Relaxed structures: amorphous SiO2/HfO2 with an oxide layer of 75% Be and 25% La

Each slab has the added oxide between SiO2 below and HfO2 above. Learned potentials melted, quenched and relaxed it. DFT then relaxed only its middle, for up to 12 steps.

A slab (Be6Hf24La2O105Si24), relaxed in r2SCAN:
161
Lattice="10.5 0 0 0 10.5 0 0 0 28" pbc="T T F"
O 5.556 5.339 5.37
O 2.915 6.08 5.397
O 3.831 10.454 5.41
O 4.749 7.971 5.491
O 6.627 9.704 5.514
O 1.243 9.675 5.644
O 7.293 3.114 5.922
Si 4.431 6.442 5.876
O 9.223 9.119 5.912
Si 5.069 9.499 5.949
O 1.045 4.351 6.031
O 0.517 7.113 6.029
Si 2.395 0.167 6.208
O 1.891 1.73 6.263
O 9.864 2.401 6.334
Si 1.555 5.878 6.287
Si 6.113 4.17 6.369
Si 0.204 8.68 6.421
Si 7.862 9.688 6.59
Si 0.844 2.901 6.767
O 4.822 3.277 6.841
Si 8.362 2.306 6.9
O 8.015 0.734 7.079
O 4.457 6.346 7.49
O 5.171 9.845 7.548
O 6.718 4.893 7.707
O 2.683 10.059 7.695
O 7.599 8.615 7.805
O 1.917 5.953 7.868
O 0.293 8.938 8.028
Si 4.509 2.993 8.421
O 8.348 3.036 8.371
O 0.941 3.118 8.381
Si 4.021 10.445 8.53
O 3.85 1.557 8.62
Si 3.371 5.82 8.553
Si 7.117 3.914 8.951
O 3.652 4.265 8.97
O 5.926 2.814 9.116
Si 7.968 8.392 9.338
O 8.494 6.869 9.418
O 10.333 5.039 9.531
Si 0.157 9.003 9.63
Si 0.572 3.635 9.88
O 9.113 9.422 9.886
O 3.821 9.816 10.005
O 3.548 6.293 10.116
O 0.368 7.51 10.22
O 6.681 8.595 10.228
Si 9.76 6.328 10.258
O 1.204 10.011 10.336
O 7.033 4.593 10.436
Be 3.373 4.378 10.576
O 10.113 2.707 10.732
O 1.923 3.924 10.781
Si 2.592 9.656 11.094
O 4.534 3.86 11.37
Si 3.675 7.06 11.63
O 2.488 8.13 11.593
O 5.948 0.061 11.67
Si 6.253 8.953 11.729
Si 6.1 4.125 11.767
O 9.291 5.997 11.754
O 5.011 7.913 11.886
O 6.699 2.633 12.116
Be 10.068 2.692 12.213
O 2.819 0.014 12.432
Si 6.082 1.288 12.716
O 3.567 5.955 12.767
O 6.136 5.107 13.041
O 7.272 8.733 12.958
Si 9.777 5.317 13.113
O 0.554 2.098 13.215
La 2.516 3.317 13.207
O 4.568 1.559 13.287
O 9.324 3.744 13.26
O 0.889 5.352 13.326
Si 3.726 0.214 13.781
O 6.959 0.808 13.999
O 4.793 9.553 14.158
Be 10.161 2.667 14.32
O 9.32 6.207 14.398
Hf 4.734 5.79 14.489
O 4.136 3.939 14.836
Hf 6.608 9.08 14.791
O 2.864 0.64 15.042
O 6.398 7.065 15.102
O 2.838 6.507 15.262
O 1.527 3.821 15.38
Hf 0.917 5.802 15.376
O 9.466 2.028 15.51
Hf 7.481 1.85 15.683
O 7.193 3.842 15.677
Hf 7.922 5.636 15.864
O 7.614 10.123 16.239
O 5.308 1.585 16.649
Hf 3.242 3.8 16.704
O 9.788 5.224 16.659
O 4.569 5.567 16.744
O 0.762 7.476 16.693
O 3.896 8.851 16.796
Hf 3.373 0.258 17.006
Hf 3.077 7.14 17.344
O 2.476 2.111 17.397
O 1.943 5.16 17.486
O 7.247 6.158 17.596
La 0.204 1.737 17.685
O 7.961 1.876 17.689
O 1.544 10.206 17.689
Be 8.005 10.446 17.821
Be 8.223 3.303 18.347
Hf 0.192 5.664 18.448
Hf 0.364 8.704 18.359
Hf 5.915 1.894 18.521
Hf 5.664 5.389 18.464
O 9.446 10.304 18.52
O 4.361 3.643 18.625
O 6.771 10.454 18.746
O 6.872 3.715 18.834
O 9.607 3.766 18.831
O 4.349 0.192 18.895
O 4.417 7.009 18.895
O 9.511 7.205 18.89
O 1.717 7.299 18.939
Be 5.564 9.663 19.131
O 0.183 1.93 20.531
O 5.433 1.93 20.529
O 0.184 5.43 20.533
O 5.434 5.432 20.531
O 0.187 8.925 20.536
O 5.435 8.928 20.532
O 2.906 1.938 20.725
O 8.156 1.929 20.723
O 2.905 5.441 20.727
O 8.157 5.433 20.727
O 2.906 8.936 20.727
O 8.158 8.93 20.726
Hf 4.021 0.186 21.013
Hf 9.272 0.181 21.014
Hf 4.021 3.689 21.013
Hf 9.271 3.681 21.014
Hf 4.024 7.187 21.015
Hf 9.275 7.182 21.018
Hf 1.436 1.936 22.115
Hf 6.684 1.929 22.114
Hf 1.436 5.437 22.119
Hf 6.686 5.431 22.116
Hf 1.439 8.934 22.12
Hf 6.687 8.93 22.116
O 0.14 0.186 22.489
O 2.582 0.188 22.538
O 5.389 0.184 22.488
O 7.831 0.18 22.538
O 0.14 3.687 22.489
O 2.582 3.688 22.539
O 5.39 3.685 22.487
O 7.831 3.679 22.537
O 0.145 7.181 22.494
O 2.588 7.189 22.546
O 5.394 7.182 22.489
O 7.836 7.182 22.544

A slab (Be6Hf24La2O105Si24), relaxed in r2SCAN:
161
Lattice="10.5 0 0 0 10.5 0 0 0 28" pbc="T T F"
O 7.792 6.409 5.284
O 9.318 0.576 5.397
O 6.5 4.325 5.437
O 5.131 6.697 5.392
O 0.735 9.336 5.421
O 4.4 3.028 5.474
O 9.634 3.344 5.568
O 7.236 1.981 5.723
O 1.735 3.892 5.659
O 2.828 7.731 5.681
O 10.344 5.91 5.775
Si 6.416 5.857 5.859
Si 5.953 2.95 6.039
O 9.013 8.357 6.037
Si 8.843 1.992 6.058
Si 9.833 9.723 6.134
Si 0.259 4.372 6.178
Si 9.035 6.769 6.239
Si 2.049 9.017 6.279
Si 3.193 3.701 6.387
O 2.794 10.474 6.386
Si 3.943 6.858 6.494
O 3.531 5.275 6.868
O 3.059 2.506 7.509
O 6.294 5.914 7.488
O 9.304 1.963 7.627
O 5.747 2.725 7.628
Si 2.815 0.906 7.739
O 4.352 7.884 7.731
O 9.842 10.011 7.734
O 0.318 4.396 7.806
O 8.743 6.346 7.812
O 1.593 8.544 7.761
O 1.346 0.961 8.43
Si 10.226 0.905 8.461
O 3.918 0.04 8.624
Si 7.461 5.685 8.59
O 7.516 4.09 8.907
O 1.485 6.359 9.011
Si 4.209 8.949 8.979
Si 6.14 3.185 9.128
Si 0.864 4.905 9.233
Si 1.55 7.935 9.254
O 4.843 3.92 9.744
O 7.22 6.716 9.816
O 5.614 8.889 9.79
O 2.112 4.081 9.854
O 2.978 8.41 9.888
O 9.808 0.753 10.003
O 6.643 2.049 10.202
O 10.003 4.91 10.156
O 0.325 8.308 10.229
Si 6.861 8.155 10.483
O 8.09 9.243 10.606
Si 3.511 4.077 10.711
Si 9.14 10.376 11.18
O 3.826 5.492 11.477
Si 9.331 4.7 11.615
Si 7.331 2.24 11.664
O 3.391 2.893 11.742
O 7.981 3.748 11.706
O 8.44 1.094 12.036
O 1.705 6.841 12.029
O 6.573 7.699 12.027
O 8.955 6.297 12.122
Hf 0.033 7.757 12.13
O 10.053 9.697 12.335
Si 3.248 6.651 12.442
O 4.052 8.002 12.546
O 10.464 4.154 12.557
Be 7.783 7.14 12.782
O 6.315 1.833 12.875
Be 3.43 2.076 12.954
O 3.974 0.656 13.085
Be 5.43 8.174 13.109
Si 5.438 0.633 13.659
O 6.106 9.661 13.901
Be 10.303 4.027 14.02
O 3.188 6.064 14.043
O 8.185 8.04 13.963
O 0.46 7.506 14.277
O 3.303 2.792 14.446
O 5.759 7.259 14.485
O 9.054 3.339 14.619
O 1.015 4.481 14.877
Be 6.807 8.362 14.85
La 8.701 1.21 15.01
Be 2.37 3.838 15.116
O 5.497 1.358 15.153
O 5.438 4.125 15.274
Si 4.652 2.719 15.434
Hf 1.632 6.355 15.44
Hf 4.699 5.974 15.531
Hf 9.314 7.7 15.542
O 9.143 5.761 15.598
O 9.843 9.65 16.147
O 2.995 4.747 16.253
O 3.232 7.374 16.361
O 7.389 8.078 16.443
O 10.225 2.256 16.49
Hf 9.033 4.043 16.615
O 7.578 2.569 16.714
O 4.013 2.514 16.921
O 0.452 7.297 17.027
O 5.002 5.863 17.637
O 0.295 4.418 17.689
O 1.402 0.579 18
Hf 0.041 9.642 17.977
O 6.004 0.4 18.229
Hf 3.779 4.165 18.168
O 8.605 5.841 18.198
Hf 7.348 7.404 18.348
Hf 0.328 2.289 18.355
Hf 3.601 7.359 18.369
O 9.229 0.609 18.463
La 3.837 0.728 18.472
Hf 7.414 1.684 18.485
Hf 0.2 6.114 18.617
O 2.357 5.802 18.709
O 2.216 3.045 18.945
O 5.46 8.2 18.896
O 9.063 8.37 18.897
O 2.079 8.631 18.896
O 5.436 3.214 18.972
O 8.995 3.15 18.951
O 0.292 1.891 20.57
O 3.789 1.893 20.569
O 7.29 1.893 20.571
O 0.292 7.143 20.561
O 3.793 7.144 20.561
O 7.294 7.144 20.563
O 0.292 4.418 20.759
O 3.789 4.418 20.757
O 7.291 4.42 20.759
O 0.292 9.67 20.759
O 3.797 9.671 20.758
O 7.295 9.673 20.756
Hf 5.54 3.304 21.049
Hf 2.044 8.556 21.042
Hf 5.545 8.556 21.043
Hf 9.042 8.555 21.045
Hf 2.04 3.301 21.052
Hf 9.04 3.304 21.05
Hf 0.293 5.891 22.147
Hf 3.791 5.891 22.145
Hf 7.292 5.892 22.147
Hf 0.293 0.638 22.153
Hf 3.795 0.639 22.152
Hf 7.294 0.639 22.153
O 2.04 1.932 22.527
O 5.537 1.936 22.525
O 9.044 1.934 22.525
O 2.041 7.184 22.514
O 5.542 7.187 22.517
O 9.045 7.185 22.519
O 2.042 4.742 22.576
O 5.54 4.746 22.571
O 9.041 4.744 22.574
O 2.045 9.989 22.572
O 5.547 9.992 22.574
O 9.04 9.991 22.577

A slab (Be6Hf24La2O105Si24), relaxed in r2SCAN:
161
Lattice="10.5 0 0 0 10.5 0 0 0 28" pbc="T T F"
O 3.676 7.601 5.22
O 5.307 5.463 5.435
O 3.082 10.198 5.354
O 2.122 2.226 5.516
O 2.661 4.949 5.51
O 0.123 4.007 5.711
O 5.762 9.239 5.726
Si 3.829 6.07 5.817
O 0.396 0.261 5.944
Si 4.127 9.036 5.899
O 7.866 4.524 5.969
O 7.292 7.121 5.96
O 8.358 9.813 6.024
Si 1.979 0.696 6.092
O 8.884 2.026 6.069
Si 1.704 3.715 6.073
Si 6.698 5.622 6.316
Si 9.169 3.607 6.394
Si 7.172 8.71 6.392
Si 9.377 0.523 6.522
O 3.804 6.419 7.4
O 4.008 9.13 7.515
O 2.336 0.606 7.687
O 1.901 3.538 7.676
O 6.119 5.39 7.868
O 9.402 3.874 7.979
O 7.287 8.563 8.026
O 9.405 0.626 8.149
O 8.967 6.445 8.263
Si 3.455 10.267 8.511
Si 4.685 5.792 8.591
Si 9.754 5.168 8.884
O 0.86 5.498 8.936
Si 8.414 7.812 8.937
O 4.608 0.813 9.034
Si 2.015 4.353 9.042
O 9.754 8.802 9.098
O 3.6 4.694 9.21
Si 9.913 10.389 9.506
O 2.755 9.483 9.727
O 4.967 6.742 9.846
O 0.707 0.839 9.919
O 1.444 3.435 10.255
O 9.249 4.779 10.36
O 7.831 7.544 10.423
Si 5.284 0.789 10.522
O 6.757 0.138 10.585
Si 1.271 1.978 10.901
O 8.064 2.336 11.048
O 9.215 10.414 10.973
O 5.396 2.312 11.071
Si 3.147 9.384 11.282
Si 4.542 6.705 11.431
Si 7.977 0.793 11.459
O 2.711 1.642 11.533
Be 6.771 2.892 11.544
O 4.489 10.246 11.514
O 3.334 7.807 11.648
Si 9.438 5.302 11.866
O 4.059 5.31 11.997
O 0.102 6.335 12.024
Si 7.414 7.322 11.982
O 5.821 7.33 12.182
O 1.959 9.836 12.275
O 0.484 2.036 12.394
O 7.94 5.783 12.352
Be 2.148 0.791 12.783
La 4.021 3.256 12.91
O 9.544 4.066 13.003
O 7.717 0.756 13.102
O 6.633 3.179 13.085
O 8.053 8.306 13.05
La 1.289 7.75 13.379
Si 0.246 3.105 13.617
O 1.55 4.091 13.855
Si 6.824 1.798 13.981
O 2.646 1.302 14.12
O 5.391 1.156 14.348
O 10.42 8.928 14.566
Hf 8.086 4.601 14.656
O 3.134 8.883 14.749
O 6.372 5.282 14.771
O 9.191 6.237 14.912
Hf 8.731 8.12 14.921
O 10.237 2.616 15.035
O 3.757 4.408 15.024
Hf 3.81 0.177 15.193
Si 2.203 4.756 15.241
O 7.477 2.47 15.311
O 2.066 6.379 15.306
Be 5.093 5.123 15.623
O 6.998 8.245 16.001
Be 5.608 7.827 16.146
O 4.807 6.546 16.378
Hf 2.979 7.799 16.517
O 1.449 4.207 16.58
O 4.759 9.007 16.705
O 8.563 4.288 16.75
O 5.404 4.19 16.929
O 3.251 0.518 17.03
O 10.35 0.473 17.071
Hf 10.355 2.531 17.138
O 9.015 8.515 17.22
O 1.36 8.653 17.159
Hf 6.92 2.882 17.302
Be 7.475 8.07 17.53
O 5.796 1.333 17.595
Be 0.005 8.107 17.808
O 8.547 1.838 18.029
Hf 1.63 0.049 18.248
O 1.377 2.007 18.242
O 3.085 6.526 18.172
O 10.483 6.545 18.24
O 7.077 6.663 18.198
Hf 5.03 10.223 18.314
Hf 8.84 10.342 18.311
Hf 5.016 5.471 18.353
Hf 8.715 5.481 18.426
Hf 1.662 5.116 18.46
O 6.94 9.36 18.65
O 10.318 4.039 18.837
O 6.954 4.131 18.939
O 3.457 4.192 18.933
O 10.454 9.347 19.014
O 3.315 9.412 18.975
O 1.659 0.038 20.539
O 5.159 0.041 20.533
O 8.65 0.04 20.536
O 1.661 5.289 20.544
O 5.163 5.292 20.545
O 8.652 5.291 20.547
O 1.664 2.761 20.732
O 5.16 2.764 20.738
O 8.659 2.764 20.735
O 1.662 8.011 20.735
O 5.165 8.01 20.738
O 8.661 8.01 20.735
Hf 3.412 3.877 21.026
Hf 6.91 3.88 21.029
Hf 10.412 3.877 21.024
Hf 3.414 9.124 21.019
Hf 6.912 9.126 21.019
Hf 10.411 9.125 21.02
Hf 1.661 1.288 22.122
Hf 5.16 1.286 22.122
Hf 8.658 1.29 22.121
Hf 1.663 6.54 22.127
Hf 5.164 6.539 22.132
Hf 8.661 6.541 22.131
O 10.412 2.433 22.544
O 3.412 5.243 22.501
O 6.909 5.244 22.509
O 10.413 5.243 22.499
O 3.413 7.685 22.549
O 10.412 7.686 22.549
O 3.414 10.49 22.492
O 6.907 10.493 22.493
O 10.404 10.493 22.492
O 3.409 2.433 22.551
O 6.91 2.435 22.551
O 6.915 7.688 22.554

A slab (Be6Hf24La2O105Si24), relaxed in r2SCAN:
161
Lattice="10.5 0 0 0 10.5 0 0 0 28" pbc="T T F"
O 2.317 4.683 5.157
O 10.159 4.002 5.32
O 4.77 3.497 5.351
O 4.715 6.122 5.428
O 7.372 3.883 5.709
Si 3.841 4.795 5.75
O 1.594 2.268 5.931
Si 1.159 3.825 5.946
O 6.919 7.622 5.962
O 6.469 1.469 6.183
Si 6.066 3.047 6.234
O 2.811 0.039 6.303
Si 8.874 3.632 6.271
O 8.157 9.908 6.304
Si 5.41 7.195 6.438
O 4.389 8.449 6.506
O 8.982 2.022 6.565
O 9.612 7.793 6.718
Si 8.081 8.376 6.845
Si 7.846 0.887 6.86
Si 2.26 1.358 7.08
Si 3.17 9.232 7.197
O 3.602 4.779 7.349
O 1.856 8.238 7.363
O 1.033 4.197 7.532
O 8.996 4.578 7.594
O 5.712 3.369 7.806
Si 0.318 7.854 7.839
O 3.384 2.216 7.892
O 5.585 6.609 7.953
O 1.217 0.791 8.182
Si 4.162 3.597 8.291
O 7.768 0.681 8.446
Si 10.361 4.846 8.447
O 7.567 8.204 8.405
O 0.245 6.421 8.612
O 3.718 9.927 8.573
O 10.392 9.069 8.815
Si 6.415 7.357 9.11
Si 0.458 10.497 9.353
O 4.069 3.766 9.864
O 10.248 4.165 9.88
O 5.376 8.273 9.933
Si 8.137 1.013 10.043
O 7.198 6.302 10.018
Si 4.145 9.299 10.036
O 9.688 0.605 10.074
O 1.518 0.011 10.588
O 7.05 0.124 10.893
O 4.469 0.067 10.957
O 8.211 2.332 10.963
O 3.01 8.522 10.957
Si 4.656 3.604 11.37
Si 9.873 4.561 11.396
O 5.699 4.8 11.55
Si 7.025 5.656 11.464
O 10.443 6.05 11.606
Si 5.766 0.655 11.725
O 5.481 2.243 11.69
Si 1.872 9.418 11.7
O 8.305 4.743 11.784
O 0.529 8.593 12.093
Be 8.908 2.538 12.329
O 10.338 3.354 12.368
O 3.429 3.787 12.385
O 6.833 6.835 12.545
Si 0.37 7.096 12.731
O 2.3 10.215 13.111
O 1.832 6.642 13.17
O 5.711 0.085 13.253
O 8.618 2.051 13.813
La 2.042 2.877 13.766
O 9.7 7.258 13.903
Si 6.423 6.548 14.079
O 5.017 5.762 14.213
Be 1.225 10.138 14.26
O 9.002 10.028 14.432
Hf 4.16 10.151 14.422
Hf 3.198 6.404 14.529
Be 9.754 8.73 14.521
O 7.629 5.594 14.647
O 0.622 1.015 14.778
Si 9.416 1.037 14.763
O 3.862 1.554 14.796
O 6.314 7.975 14.814
O 3.353 8.361 14.832
O 0.741 8.881 14.955
O 2.06 4.804 15.094
Be 8.997 6.404 15.099
Be 8.26 4.506 15.534
O 9.715 5.059 15.759
La 6.309 1.574 15.994
O 5.098 9.987 16.23
O 9.306 1.614 16.332
O 8.484 7.334 16.352
O 7.412 3.703 16.561
O 2.84 6.642 16.635
O 2.52 10.304 16.561
Hf 6.604 8.382 16.732
O 7.534 10.184 16.735
Hf 1.577 8.446 16.775
O 1.825 3.028 16.896
Hf 1.135 5.07 16.886
Hf 0.989 1.176 17.112
O 5.999 6.42 17.209
Be 6.411 4.908 17.536
O 0.392 6.947 17.468
O 0.114 9.755 17.452
O 4.803 1.606 17.794
O 4.927 4.479 17.95
Hf 3.95 10.208 18.042
Hf 8.839 3.111 18.143
Hf 9.027 6.535 18.12
Hf 3.488 3.103 18.201
Hf 4.172 6.559 18.191
O 5.076 8.463 18.236
Hf 8.854 10.378 18.187
O 10.161 4.627 18.265
O 7.609 1.521 18.64
O 10.206 1.586 18.583
O 2.484 4.984 18.596
O 7.643 4.963 18.634
O 8.001 8.393 18.616
O 2.573 8.507 18.574
O 2.427 1.276 18.663
O 3.64 3.182 20.274
O 8.891 3.179 20.277
O 3.636 6.689 20.272
O 8.888 6.678 20.276
O 3.642 10.18 20.27
O 8.893 10.173 20.278
O 1.115 3.182 20.466
O 6.367 3.18 20.471
O 1.111 6.683 20.466
O 6.362 6.68 20.468
O 1.116 10.181 20.465
O 6.367 10.18 20.471
Hf 2.232 1.431 20.755
Hf 7.482 1.429 20.764
Hf 2.229 4.934 20.757
Hf 7.479 4.932 20.762
Hf 2.231 8.432 20.754
Hf 7.481 8.43 20.761
Hf 4.895 3.179 21.858
Hf 10.147 3.179 21.859
Hf 4.892 6.682 21.856
Hf 10.145 6.68 21.858
Hf 4.895 10.179 21.856
Hf 10.15 10.177 21.857
O 3.604 1.433 22.227
O 8.856 1.432 22.233
O 3.6 4.936 22.227
O 8.854 4.932 22.232
O 3.603 8.436 22.228
O 8.854 8.429 22.234
O 0.796 1.429 22.279
O 6.044 1.429 22.284
O 0.794 4.931 22.281
O 6.041 4.931 22.284
O 0.796 8.431 22.281
O 6.043 8.428 22.284

A slab (Be6Hf24La2O105Si24), relaxed in r2SCAN:
161
Lattice="10.5 0 0 0 10.5 0 0 0 28" pbc="T T F"
O 1.498 8.148 5.148
O 9.318 9.075 5.25
O 4.139 8.991 5.278
O 6.758 9.815 5.517
O 3.448 6.298 5.568
Si 2.994 7.885 5.751
Si 0.307 8.926 5.939
O 0.81 10.486 6.043
Si 5.265 9.789 6.204
Si 8.231 9.89 6.176
O 5.073 0.924 6.378
O 8.931 0.849 6.568
O 4.364 3.748 6.609
O 0.397 2.699 6.82
Si 3.603 5.219 6.829
Si 0.012 1.104 6.931
Si 4.455 2.186 7.215
O 2.082 4.79 7.259
O 2.952 1.601 7.414
O 2.825 8.132 7.359
O 10.45 8.149 7.358
O 5.263 8.869 7.581
O 8.076 9.159 7.609
Si 1.056 3.74 7.929
O 4.382 6.175 7.937
O 8.307 6.559 8.029
Si 4.171 7.804 8.217
Si 9.045 8.014 8.187
O 0.596 0.721 8.429
O 5.297 2.321 8.614
Si 2.056 1.378 8.747
O 6.665 4.502 8.729
O 10.365 4.466 8.736
O 1.811 2.928 9.141
Si 7.539 5.773 9.208
Si 5.871 3.404 9.644
O 4.166 8.325 9.72
O 6.634 6.968 9.835
O 8.943 8.281 9.826
O 2.676 0.488 9.966
Be 5.265 9.241 9.998
Si 10.187 4.986 10.285
O 4.576 4.051 10.383
O 8.597 5.325 10.351
O 6.61 9.524 10.434
O 0.541 6.37 10.565
Si 7.478 8.186 10.572
O 6.829 2.645 10.676
O 1.823 8.6 10.823
O 3.107 6.178 10.893
O 0.31 0.225 11.131
Si 1.83 10.17 11.108
Si 1.809 7.066 11.294
O 0.075 4.048 11.515
Si 4.147 5.117 11.504
O 5.541 5.702 12.072
O 7.462 7.683 12.128
O 8.74 1.616 12.165
Si 7.19 2.201 12.196
Si 10.034 0.753 12.447
O 2.461 10.415 12.614
O 3.381 4.42 12.77
O 6.323 1.025 12.853
Si 6.244 6.92 12.907
O 1.706 7.033 12.93
O 0.672 1.718 13.19
O 7.15 3.474 13.169
O 5.101 7.911 13.336
O 9.61 9.867 13.278
La 0.516 4.836 13.525
Si 2.096 1.069 13.723
O 3.345 2.083 13.838
Be 6.345 4.455 13.932
O 9.428 7.034 13.9
O 6.92 5.983 14.106
Be 1.985 8.024 14.099
Si 3.593 3.649 14.206
Si 9.748 8.568 14.31
Be 8.443 5.954 14.417
Be 4.6 8.612 14.558
La 7.218 0.483 14.818
O 5.075 3.984 14.822
O 9.111 4.643 14.873
O 0.759 8.547 14.895
O 3.122 8.538 14.982
O 2.307 4.163 15.069
O 1.645 0.578 15.188
O 9.277 1.669 15.358
O 8.743 9.014 15.505
O 5.605 9.316 15.479
Be 0.266 1.282 15.849
Hf 8.947 3.349 16.433
O 6.992 2.355 16.583
Hf 2.025 9.381 16.587
O 0.535 2.621 16.752
O 0.22 0.137 17.033
O 3.684 0.088 17.047
O 3.701 2.73 16.973
O 7.281 4.869 17.015
O 0.302 5.165 17.012
Hf 5.456 3.795 17.135
O 3.861 5.254 17.058
Hf 2.059 4.059 17.212
O 7.273 10.199 17.334
Hf 5.252 9.287 17.419
Hf 9.209 9.279 17.471
O 0.599 8.196 17.636
O 3.395 8.187 17.685
O 5.812 7.52 18.22
O 8.733 7.507 18.185
O 8.967 2.462 18.377
Hf 7.246 1.343 18.54
Hf 0.115 6.415 18.502
Hf 3.661 1.422 18.574
Hf 0.349 1.481 18.63
Hf 7.311 6.125 18.567
Hf 3.941 6.503 18.564
O 5.553 2.5 18.706
O 1.982 2.74 18.841
O 2.041 5.556 18.937
O 1.968 0.146 19.038
O 5.511 5.121 19.041
O 5.416 0.012 19.069
O 9.102 0.011 19.104
O 9.052 5.215 19.147
O 0.27 1.209 20.715
O 3.755 1.202 20.709
O 7.275 1.204 20.714
O 0.272 6.459 20.71
O 3.771 6.455 20.713
O 7.253 6.457 20.715
O 0.265 3.936 20.912
O 3.764 3.925 20.896
O 7.26 3.931 20.902
O 0.27 9.182 20.902
O 3.768 9.178 20.904
O 7.272 9.182 20.912
Hf 2.018 5.049 21.193
Hf 9.012 5.046 21.195
Hf 5.51 5.051 21.197
Hf 2.019 10.299 21.195
Hf 5.518 10.293 21.193
Hf 9.022 10.3 21.201
Hf 0.266 2.463 22.298
Hf 3.762 2.462 22.291
Hf 7.263 2.465 22.293
Hf 0.27 7.715 22.292
Hf 3.767 7.711 22.297
Hf 7.266 7.711 22.299
O 2.014 1.171 22.67
O 5.513 1.171 22.657
O 9.02 1.172 22.672
O 2.019 3.613 22.721
O 5.51 3.611 22.721
O 9.008 3.612 22.72
O 2.019 6.421 22.664
O 5.512 6.419 22.675
O 9.015 6.421 22.661
O 2.017 8.863 22.723
O 5.517 8.861 22.724
O 9.022 8.861 22.724

A slab (Be6Hf24La2O105Si24), relaxed in r2SCAN:
161
Lattice="10.5 0 0 0 10.5 0 0 0 28" pbc="T T F"
O 9.98 6.447 5.109
O 8.835 9.25 5.13
O 8.344 1.584 5.536
O 1.002 4.284 5.455
Si 9.176 7.733 5.747
O 4.013 0.08 5.911
O 3.7 4.014 5.873
O 8.813 4.104 5.851
Si 10.143 5.045 5.949
O 7.734 7.048 5.94
O 5.351 8.254 5.903
O 2.123 1.965 5.976
Si 8.335 0.041 6.059
O 6.27 3.27 6.121
Si 2.203 3.553 6.281
O 1.362 9.98 6.335
Si 7.845 2.907 6.372
O 6.756 10.362 6.398
O 5.545 5.747 6.491
Si 5.262 9.753 6.527
Si 2.582 0.539 6.563
Si 6.294 7.138 6.621
Si 5.084 4.227 6.689
O 10.095 8.07 7.044
O 9.394 0.018 7.314
Si 0.196 9.522 7.4
O 10.331 5.324 7.552
O 1.98 3.914 7.869
O 7.871 2.614 7.987
O 4.989 9.603 8.114
O 2.798 0.661 8.162
O 6.611 7.559 8.168
O 4.756 4.007 8.258
Si 0.583 4.335 8.598
O 10.26 2.956 8.771
O 0.914 9.46 8.848
Si 5.8 8.596 9.152
Si 8.395 2.73 9.529
Si 2.188 0.419 9.662
Si 5.321 3.915 9.773
O 7.069 3.747 10.007
O 1.027 4.887 9.997
O 4.739 7.722 10.011
O 8.252 1.195 10.056
O 6.879 9.383 10.091
O 1.409 1.66 10.246
Be 0.241 2.528 10.244
Be 0.897 8.644 10.194
O 4.569 2.761 10.499
O 3.721 0.3 10.587
O 5.435 5.322 10.62
O 0.612 7.335 10.796
O 9.43 3.276 10.896
O 1.728 9.738 10.891
Si 7.389 0.165 11.009
Be 4.847 1.387 10.969
Be 6.938 5.016 11.04
Si 1.228 5.931 11.223
O 2.863 6.042 11.434
Si 4.302 6.905 11.393
O 6.118 0.905 11.607
Si 3.073 9.859 11.81
O 8.103 5.357 11.944
O 3.574 8.369 12.072
O 8.373 10.165 12.22
Si 9.342 4.307 12.258
O 0.265 5.149 12.335
O 5.278 6.771 12.665
O 0.276 0.678 12.988
O 2.955 0.07 13.201
Si 9.452 10.438 13.436
O 8.987 3.313 13.452
Be 1.601 0.745 13.808
La 7.217 6.889 14.049
O 9.858 8.892 13.976
O 3.91 3.827 14.289
O 6.512 4.265 14.251
Be 5.081 4.747 14.459
La 3.701 8.231 14.531
Hf 7.446 2.605 14.608
O 8.74 0.673 14.746
O 5.95 1.297 14.837
O 1.922 2.009 14.762
O 5.805 9.085 14.786
O 1.453 10.09 15.139
Si 2.718 3.363 15.203
O 5.089 6.169 15.201
Si 0.418 8.803 15.227
O 1.391 7.528 15.339
O 8.658 5.949 15.398
O 1.86 4.66 15.672
Si 5.672 10.451 15.681
O 4.09 10.377 16.27
O 10.018 9.21 16.539
Hf 2.147 0.82 16.637
O 7.817 2.441 16.58
O 3.238 2.612 16.662
Hf 8.87 0.583 16.918
O 3.58 7.573 16.921
O 6.88 10.332 16.85
O 0.186 1.605 17.013
O 7.028 7.538 16.992
Hf 1.925 6.084 17.067
Hf 5.317 6.34 17.192
Hf 8.575 6.076 17.308
O 0.031 6.725 17.409
O 6.71 4.953 17.637
O 3.824 5.138 17.759
O 1.837 9.811 18.024
O 9.091 4.354 18.249
O 1.513 4.467 18.345
Hf 7.227 3.195 18.409
Hf 0.117 3.052 18.497
Hf 3.449 3.375 18.531
Hf 0.027 8.463 18.473
Hf 3.583 8.822 18.548
Hf 6.961 8.914 18.532
O 8.831 9.853 18.555
O 5.33 2.543 18.837
O 5.224 9.867 18.816
O 8.795 1.919 18.937
O 1.944 1.975 18.945
O 5.304 7.348 18.989
O 1.886 7.397 18.976
O 8.737 7.375 19.005
O 0.069 3.24 20.606
O 3.568 3.239 20.61
O 7.072 3.243 20.612
O 0.074 8.489 20.619
O 3.583 8.493 20.617
O 7.079 8.494 20.622
O 0.074 0.716 20.801
O 3.574 0.717 20.807
O 7.075 0.72 20.813
O 0.074 5.969 20.805
O 3.574 5.969 20.805
O 7.074 5.97 20.812
Hf 1.823 1.834 21.091
Hf 5.323 1.835 21.098
Hf 8.825 1.835 21.094
Hf 1.825 7.085 21.099
Hf 5.326 7.086 21.104
Hf 8.826 7.088 21.105
Hf 0.072 4.498 22.189
Hf 3.571 4.499 22.191
Hf 7.073 4.5 22.196
Hf 0.076 9.753 22.197
Hf 3.575 9.751 22.199
Hf 7.076 9.752 22.203
O 1.822 0.402 22.622
O 5.322 0.402 22.627
O 8.829 0.403 22.624
O 1.821 3.209 22.56
O 5.321 3.209 22.565
O 8.823 3.211 22.563
O 1.823 5.649 22.62
O 5.32 5.649 22.627
O 8.825 5.65 22.624
O 1.828 8.46 22.568
O 5.326 8.462 22.573
O 8.826 8.461 22.576
